Relaxed structures: amorphous Al45Si43P12 oxide

A learned potential made each cell by melting and quenching, and DFT then relaxed it at 0 K.

A cell of the glass, with its volume free (Al16O64P4Si15), relaxed in r2SCAN+rVV10:
99
Lattice="10.7786 0 0 0 10.7786 0 0 0 10.7786" pbc="T T T"
O 7.193 6.095 0.038
O 7.717 10.144 0.192
Si 9.837 2.964 0.28
Al 5.931 10.691 0.281
P 2.65 6.264 0.647
O 4.068 6.772 0.842
Al 9.156 9.19 0.813
Si 3.431 10.339 0.762
O 2.398 2.415 0.982
O 2.557 4.821 1.002
O 4.824 9.396 0.987
O 8.907 7.557 1.286
Si 7.65 6.602 1.528
O 1.773 7.044 1.673
O 5.899 0.777 1.775
O 10.05 2.767 1.845
Al 4.887 7.903 1.887
O 2.828 0.031 2.152
O 6.433 7.371 2.247
Al 2.297 3.632 2.306
O 9.454 9.902 2.436
O 6.896 2.867 2.467
O 7.981 5.302 2.463
O 0.979 9.016 2.868
P 6.169 1.605 2.968
Si 2.036 7.828 3.053
O 0.802 4.646 3.172
O 3.642 8.173 3.258
O 1.624 2.375 3.353
Si 7.431 4.138 3.417
Al 10.614 3.103 3.461
P 10.496 9.708 3.488
Al 2 0.698 3.565
O 4.865 1.94 3.693
O 3.243 4.69 3.777
O 7.121 0.826 3.921
O 0.283 0.251 3.958
O 8.726 3.504 4.192
O 6.172 4.452 4.332
Si 1.791 5.285 4.295
O 1.669 6.889 4.281
O 5.807 9.308 4.369
O 10.012 8.773 4.615
Al 4.564 8.238 4.921
O 2.889 0.377 5.07
Al 4.617 4.612 5.131
Si 6.571 10.523 5.098
O 10.741 2.932 5.223
O 4.892 6.535 5.184
Al 4.245 1.493 5.345
O 1.551 4.959 5.844
O 1.509 9.015 5.835
Al 8.913 2.926 5.912
O 3.82 3.11 5.928
O 7.837 10.015 5.93
O 5.608 0.651 6.001
O 8.03 5.984 6.109
Si 0.005 8.565 6.115
Al 6.334 6.32 6.294
O 9.334 1.332 6.424
Si 0.639 3.752 6.426
O 4.071 8.985 6.493
O 7.379 3.06 6.721
O 10.408 7.072 6.664
Al 2.628 10.117 6.713
O 9.956 4.416 6.946
O 5.477 4.856 6.878
Si 8.9 10.697 6.95
Si 9.282 5.967 7.1
O 10.119 9.645 7.099
O 6.303 7.795 7.18
O 1.458 2.86 7.401
O 3.41 0.809 7.588
Al 3.189 2.628 7.652
Si 6.249 3.628 7.68
Si 5.104 8.624 7.815
O 5.075 2.572 8.133
O 1.872 9.385 8.37
O 8.353 10.774 8.45
O 5.513 9.979 8.562
Al 4.936 0.854 8.732
O 8.846 6.062 8.663
O 4.219 7.729 8.802
O 6.912 4.268 9.004
O 2.897 3.01 9.41
Al 2.689 8.155 9.368
Si 7.996 5.182 9.759
Al 1.019 10.131 9.772
Si 8.049 0.606 9.865
O 1.465 1.004 9.949
O 6.512 1.159 9.852
O 2.097 6.626 10.058
P 1.865 2.428 10.342
O 0.522 3.228 10.312
O 9.136 1.648 10.405
O 10.349 9.608 10.447
O 4.208 0.52 10.461
O 9.006 4.26 10.616
O 2.397 9.317 10.775

A cell of the glass, with its volume free (Al16O64P4Si15), relaxed in r2SCAN+rVV10:
99
Lattice="10.9637 0 0 0 10.9637 0 0 0 10.9637" pbc="T T T"
Si 1.483 3.26 0.222
Si 7.832 0.288 0.342
O 0.829 4.77 0.313
O 7.398 9.671 0.256
O 7.084 4.819 0.486
O 9.432 7.893 0.612
Al 5.614 9.017 0.677
O 4.231 7.836 0.847
Al 5.46 4.495 0.858
O 4.751 2.985 1.311
O 1.242 7.004 1.47
O 2.132 2.734 1.596
O 8.027 0.761 1.841
Al 2.898 7.573 1.911
O 6.986 7.494 2.035
Al 8.752 7.567 2.123
O 5.378 10.007 2.121
O 5.282 5.648 2.213
Si 3.579 2.575 2.329
O 9.594 5.969 2.481
O 7.94 3.299 2.604
Al 0.357 6.183 2.803
O 3.674 1 2.88
O 3.04 9.052 2.912
Si 8.465 1.821 2.989
P 6.21 6.556 3.009
Si 4.128 10.397 2.993
O 10.075 1.935 3.157
Al 8.577 4.72 3.254
O 3.618 3.749 3.493
O 1.187 4.838 3.477
O 3.088 6.555 3.455
O 9.183 8.453 3.607
O 7.252 5.748 3.785
Si 2.709 4.984 4.009
O 5.461 7.441 3.983
O 0.471 7.471 4.013
O 7.8 1.358 4.369
Al 3.875 8.091 4.36
Al 10.769 2.712 4.514
O 9.709 4.305 4.641
O 4.352 9.953 4.592
O 1.514 2.524 4.746
P 10.186 8.043 4.689
O 9.555 6.878 5.515
O 10.548 9.185 5.593
O 2.864 5.055 5.662
O 1.761 0.154 5.995
Al 7.315 1.481 5.968
Si 2.091 1.742 6.045
Si 9.702 5.301 5.997
O 3.539 7.589 6.023
O 3.743 1.64 6.105
O 10.267 1.967 6.058
Al 4.376 10.897 6.06
O 5.888 0.667 6.392
O 6.581 3.026 6.62
O 8.318 5.008 6.722
O 0.117 5.055 6.746
Al 0.722 9.929 6.736
O 5.684 5.558 6.863
Al 4.014 6.029 6.937
Al 1.698 4.399 6.95
O 8.391 0.914 7.218
P 9.859 1.251 7.33
Al 5.081 2.096 7.306
O 1.73 2.707 7.291
Si 6.858 4.532 7.274
Si 3.241 8.495 7.44
O 4.027 9.851 7.353
O 1.658 8.704 7.534
O 10.653 0.01 7.682
O 2.824 5.168 8.122
O 4.608 3.485 8.206
O 4.017 7.38 8.363
O 10.041 2.245 8.501
O 6.586 10.203 8.746
O 4.842 1.083 8.761
O 7.131 4.315 8.854
O 8.792 8.181 9.04
Si 3.679 4.231 9.23
P 5.64 0.128 9.584
Al 7.291 8.822 9.561
O 0.202 7.056 9.877
O 9.031 5.74 9.978
Si 9.853 2.046 10.12
O 2.637 3.349 10.062
Al 4.379 7.018 10.148
Si 9.565 7.257 10.102
Si 8.007 4.532 10.195
O 6.019 7.804 10.2
O 4.639 5.128 10.274
O 2.671 6.562 10.421
O 9.195 0.604 10.463
O 6.583 1.026 10.508
O 4.784 10.221 10.489
O 8.863 3.207 10.569
O 0.34 2.209 10.78
Si 1.209 6.316 10.872

A cell of the glass, with its volume free (Al15O65P5Si15), relaxed in r2SCAN+rVV10:
100
Lattice="11.0017 0 0 0 11.0017 0 0 0 11.0017" pbc="T T T"
O 9.804 6.077 0.235
O 7.828 0.635 0.312
Al 10.431 7.828 0.507
O 2.305 0.009 0.567
Al 7.452 2.322 0.698
P 3.587 7.147 0.786
O 0.088 1.057 1.053
O 4.952 6.585 1.116
O 9.065 2.979 1.218
O 3.558 8.641 1.196
O 7.232 4.728 1.422
Al 8.97 4.809 1.406
O 0.839 8.138 1.368
P 7.792 8.781 1.434
O 9.302 8.84 1.426
O 2.604 6.303 1.617
Si 3.116 10.141 1.749
O 7.392 7.396 1.855
Al 6.327 6.049 2.05
O 4.466 10.88 2.105
Al 9.949 1.774 2.173
O 6.66 1.807 2.312
O 7.137 9.823 2.285
Al 6.084 0.149 2.659
O 1.857 4.082 2.657
O 9.989 5.233 2.766
Si 2.219 5.603 3.042
Al 0.985 8.363 3.038
O 2.162 9.777 3.065
O 1.943 1.356 3.212
O 9.085 0.812 3.338
O 10.777 2.841 3.414
Si 1.495 2.811 3.63
O 5.195 3.578 3.63
O 1.119 6.613 3.713
Al 6.758 2.843 3.779
O 6.038 5.97 3.848
O 8.296 3.629 3.9
Si 9.787 4.143 3.956
O 3.493 5.656 4.001
O 10.589 8.524 4.034
Si 4.855 4.915 4.418
O 6.141 10.939 4.437
Al 1.847 0.011 4.48
O 8.682 6.572 4.611
Al 10.37 6.781 4.578
O 6.392 8.461 4.652
Si 9.565 0.479 4.84
O 0.154 0.258 4.899
O 1.793 3.229 5.126
Al 7.104 6.89 5.051
O 10.518 4.693 5.294
P 5.944 9.712 5.324
O 6.816 2.359 5.534
O 2.947 0.737 5.607
O 1.559 9.367 5.628
O 9.087 10.154 5.59
Al 10.703 9.343 5.666
O 4.458 9.652 5.74
O 9.247 1.84 5.853
O 4.912 4.714 5.997
O 10.722 7.466 6.265
Al 0.866 3.947 6.357
P 7.92 2.214 6.546
O 6.608 6.532 6.662
O 6.672 9.851 6.698
Si 3.757 10.914 6.665
O 1.449 5.49 6.898
O 4.996 0.763 7.296
Si 5.429 5.627 7.255
Si 0.498 6.658 7.42
Al 1.753 9.194 7.365
O 7.598 1.092 7.541
O 8.117 3.409 7.495
Si 6.36 0.069 7.742
O 0.045 9.734 7.65
O 0.777 3.013 7.838
O 4.201 6.413 7.876
O 3.017 10.2 7.895
O 1.673 7.575 8.15
O 5.959 4.58 8.394
O 10.473 6.13 8.54
Al 2.823 6.205 8.843
Si 7.295 3.905 8.929
Si 10.462 9.844 9.162
Si 1.149 3.458 9.338
O 8.97 10.433 9.251
O 6.375 10.625 9.264
O 2.22 4.652 9.433
O 8.343 4.992 9.494
Si 9.885 5.301 9.76
O 10.525 8.456 9.915
O 0.501 10.941 9.872
O 7.017 2.837 10.074
O 10.755 3.968 10.056
Si 7.674 10.499 10.223
O 1.596 2.108 10.308
O 3.217 7.059 10.35
O 7.361 9.038 10.948
P 1.112 0.8 10.976

A cell of the glass, with its volume free (Al16O64P4Si15), relaxed in r2SCAN+rVV10:
99
Lattice="10.9741 0 0 0 10.9741 0 0 0 10.9741" pbc="T T T"
P 2.978 1.594 0.048
O 3.595 2.992 0.189
O 7.168 8.043 0.161
Si 2.917 4.317 0.971
O 9.841 4.903 1.241
O 3.204 0.772 1.274
O 3.384 7.584 1.338
O 9.897 1.371 1.386
O 6.71 3.666 1.447
O 1.495 3.788 1.441
O 7.607 10.36 1.531
Si 7.428 7.621 1.802
O 8.948 8.022 2.118
O 3.835 4.739 2.194
O 7.228 6.098 2.173
Al 0.162 4.378 2.288
O 6.267 8.457 2.6
Al 2.664 8.029 2.809
Si 6.641 10.043 2.766
O 5.377 0.019 2.869
Al 3.698 0.255 2.886
Si 10.449 1.418 2.897
Al 6.931 4.59 2.904
O 0.883 8.287 2.856
O 0.742 0.488 3.171
O 10.61 3.024 3.289
Al 10.139 8.112 3.312
O 2.851 9.756 3.303
O 0.626 5.511 3.517
Al 3.928 5.189 3.84
Al 1.078 9.833 3.847
O 3.351 1.605 3.987
O 9.307 1.251 4.083
O 3.202 6.847 4.113
O 5.637 4.848 4.175
O 7.432 10.065 4.219
O 7.96 3.9 4.275
O 10.23 9.599 4.271
O 9.947 6.951 4.626
Al 9.52 3.106 4.817
O 3.147 3.94 4.893
P 10.945 5.823 4.891
P 3.023 2.458 5.183
Al 9.443 10.859 5.209
O 10.23 4.626 5.44
O 1.563 8.897 5.415
Al 6.728 4.393 5.513
O 1.592 2.163 5.664
Al 2.427 7.35 5.676
Si 6.958 10.149 5.78
O 5.668 0.175 5.871
O 1.066 6.257 5.86
O 0.081 10.948 6.215
O 10.056 2.297 6.337
O 6.389 2.885 6.311
O 3.923 2.04 6.382
O 6.989 5.855 6.423
O 6.765 8.612 6.351
O 8.204 10.908 6.424
Si 5.508 1.607 6.637
Si 0.427 1.523 6.652
Al 0.369 9.187 6.687
O 3.613 7.208 6.91
O 9.696 8.828 7.148
Si 6.948 7.237 7.182
O 1.253 8.55 8.045
O 4.312 9.512 8.043
O 1.131 1.37 8.102
O 5.634 1.149 8.211
Si 4.207 7.916 8.2
O 5.767 7.266 8.37
O 8.095 7.252 8.439
Si 9.016 8.695 8.596
Al 4.643 10.821 9.044
O 7.929 9.713 9.174
Si 0.817 0.755 9.568
Si 0.781 8.696 9.578
O 3.489 0.95 9.744
O 3.71 7.621 9.68
O 10.148 8.559 9.735
O 10.217 0.853 9.769
Al 6.46 1.497 9.794
O 10.449 5.426 9.764
O 6.322 3.177 9.89
Al 6.852 6.781 9.919
O 1.271 10.235 9.923
O 5.78 10.849 10.358
O 9.4 3.21 10.483
O 8.029 5.219 10.502
O 7.914 1.024 10.589
O 5.7 5.643 10.603
O 1.462 1.738 10.722
P 9.566 4.761 10.703
O 1.368 7.69 10.665
O 2.765 5.458 10.829
Al 7.334 10.039 10.809
Si 9.358 1.641 10.873
Si 2.839 7.065 10.908
Si 6.564 4.335 10.964

A cell of the glass, with its volume free (Al16O64P4Si15), relaxed in r2SCAN+rVV10:
99
Lattice="11.0624 0 0 0 11.0624 0 0 0 11.0624" pbc="T T T"
O 10.303 0.415 0.15
Si 5.442 9.275 0.307
Al 1.455 8.344 0.438
Al 4.236 6.445 0.547
O 4.38 10.436 0.488
O 7.237 2.821 0.622
Si 5.872 3.832 0.602
O 2.492 1.259 0.789
Al 2.989 2.875 0.766
O 6.944 9.598 0.81
Si 8.131 8.469 0.895
O 9.73 3.635 1.031
O 5.785 5.405 0.994
O 4.677 2.999 1.148
O 4.941 8.004 1.329
O 7.749 7.111 1.605
O 9.363 9.216 1.577
O 3.078 5.889 1.713
Al 10.045 0.658 1.804
Si 8.433 3.114 1.834
O 1.985 3.695 1.927
O 0.774 8.316 2.011
O 8.841 1.704 2.45
O 7.61 4.233 2.617
Al 7.032 5.874 2.599
Si 10.636 9.167 2.648
P 2.365 4.951 2.688
O 10.886 10.727 2.898
Si 5.162 8.016 3.042
O 1.117 5.595 3.269
O 5.39 6.405 3.274
O 3.666 8.393 3.499
O 6.495 8.739 3.518
O 3.309 4.638 3.84
O 2.557 10.636 3.843
O 9.883 8.517 3.965
O 7.767 6.499 4.179
Al 8.079 8.269 4.391
P 2.691 9.31 4.414
Al 4.61 5.464 4.596
O 9.831 4.935 4.653
O 1.444 8.459 4.684
Al 0.484 4.966 4.785
O 5.754 4.274 5.017
O 1.095 3.476 5.329
Si 8.743 5.842 5.353
Al 10.918 8.141 5.532
O 7.723 9.457 5.636
O 4.268 6.682 5.753
O 3.528 9.285 5.76
O 9.294 7.277 5.924
O 0.703 6.338 6.062
Si 6.509 4.108 6.396
O 7.848 5.024 6.428
O 10.933 9.726 6.412
Si 4.143 8.028 6.577
O 10.751 1.217 6.746
Al 0.446 2.828 6.749
O 6.882 2.573 6.762
O 5.7 8.558 6.895
P 6.87 9.592 6.854
O 6.314 11.005 6.879
O 1.882 0.132 6.998
P 0.37 10.954 7.161
O 4.478 1.694 7.366
O 10.813 4.285 7.529
Si 6.031 1.427 7.554
O 5.495 4.658 7.59
Si 0.351 5.766 7.564
Al 2.937 1.201 7.927
O 3.313 7.804 7.921
O 1.81 2.673 8.045
O 7.655 9.256 8.113
O 10.671 6.953 8.309
O 1.791 5.406 8.572
O 0.077 10.732 8.645
O 6.668 1.381 9.045
Si 5.78 5.288 9.027
O 6.938 6.365 8.973
Al 2.971 6.705 9.155
Al 7.057 8.058 9.238
Si 1.729 3.792 9.262
O 3.232 0.472 9.44
O 8.909 3.474 9.6
Al 7.452 2.66 9.849
O 4.454 5.921 9.79
Al 10.022 7.27 9.879
O 5.555 8.578 9.941
O 6.108 3.952 9.973
O 0.409 3.626 10.14
O 2.968 3.668 10.242
Al 0.126 10.336 10.304
O 8.469 8.109 10.353
O 0.016 8.526 10.462
Si 10.003 4.158 10.573
O 9.998 5.753 10.645
O 2.708 7.337 10.773
Si 3.021 0.072 10.958
O 1.807 10.022 11.002

A cell of the glass, with its volume free (Al16O64P4Si15), relaxed in r2SCAN+rVV10:
99
Lattice="10.8663 0 0 0 10.8663 0 0 0 10.8663" pbc="T T T"
O 3.731 2.716 0.021
O 7.86 0.979 0.087
P 3.933 1.244 0.057
O 5.846 4.725 0.467
P 5.598 8.626 0.836
O 1.702 4.726 0.851
O 9.688 2.646 0.97
O 6.848 7.703 0.98
O 6.152 10.023 1.124
O 0.363 6.989 1.236
Si 8.432 7.744 1.5
O 3.671 0.87 1.577
O 6.092 2.063 1.632
Al 6.985 0.522 1.821
Al 6.261 3.821 1.844
Si 1.041 5.715 1.866
O 4.63 8.165 1.917
O 8.923 9.155 2.054
Al 8.974 2.447 2.544
O 8.649 6.55 2.497
Al 1.99 0.985 2.621
O 1.481 2.629 2.55
O 7.901 3.886 2.601
O 8.527 0.757 2.675
O 0.62 10.824 2.673
Al 4.76 1.746 2.878
O 10.842 4.836 2.932
Al 9.827 10.375 2.89
O 2.14 6.125 3.06
O 4.947 3.547 3.173
O 5.874 0.467 3.415
Al 8.995 5.133 3.367
Si 0.559 3.352 3.631
O 5.646 5.973 3.585
Al 5.018 7.602 3.553
O 3.309 1.239 3.873
O 10.006 2.668 3.886
O 1.03 8.123 4.073
P 2.108 7.068 4.291
O 5.966 8.839 4.281
Si 5.219 4.646 4.405
O 3.481 7.703 4.396
O 9.866 9.887 4.662
Si 5.923 10.36 4.74
O 1.323 3.501 5.031
O 8.868 5.043 5.091
O 6.473 3.943 5.178
Al 0.694 9.408 5.2
Si 3.213 0.642 5.415
O 4.058 4.87 5.437
O 1.925 10.582 5.352
O 7.34 10.786 5.413
O 1.781 6.339 5.588
O 4.65 10.799 5.67
Si 8.635 9.93 5.819
Si 7.601 4.746 6.015
O 8.175 8.41 6.096
O 2.97 1.89 6.409
Si 1.758 2.997 6.512
O 6.92 6.111 6.527
Al 3.036 5.546 6.626
O 0.708 8.79 6.898
O 9.388 10.629 7.043
Si 7.186 7.593 7.127
O 0.503 2.229 7.237
O 7.898 3.74 7.329
O 2.217 4.24 7.386
O 5.832 8.387 7.461
O 3.377 6.952 7.625
Al 10.637 9.899 7.919
Al 1.846 7.786 7.969
O 7.008 1.613 8.397
O 8.167 7.363 8.418
P 7.193 3.121 8.552
O 0.996 0.125 8.687
Al 4.7 7.769 8.675
O 2.873 9.121 8.697
Si 0.52 1.788 8.788
O 5.871 3.815 8.831
O 5.66 6.405 9.23
O 0.907 7.059 9.185
O 10.025 9.099 9.298
O 9.905 1.529 9.377
Si 8.543 8.471 9.5
O 7.445 9.627 9.524
Al 6.799 0.347 9.667
O 1.364 2.743 9.698
O 3.632 4.949 9.723
Si 2.04 10.06 9.706
O 8.128 3.354 9.779
Si 5.218 5.029 9.875
O 2.8 0.494 10.248
O 5.182 0.771 10.238
Al 2.451 3.908 10.406
O 4.918 8.61 10.352
Si 8.967 2.125 10.54
Al 0.239 7.854 10.562
O 9.106 7.629 10.846
O 1.241 9.316 10.84
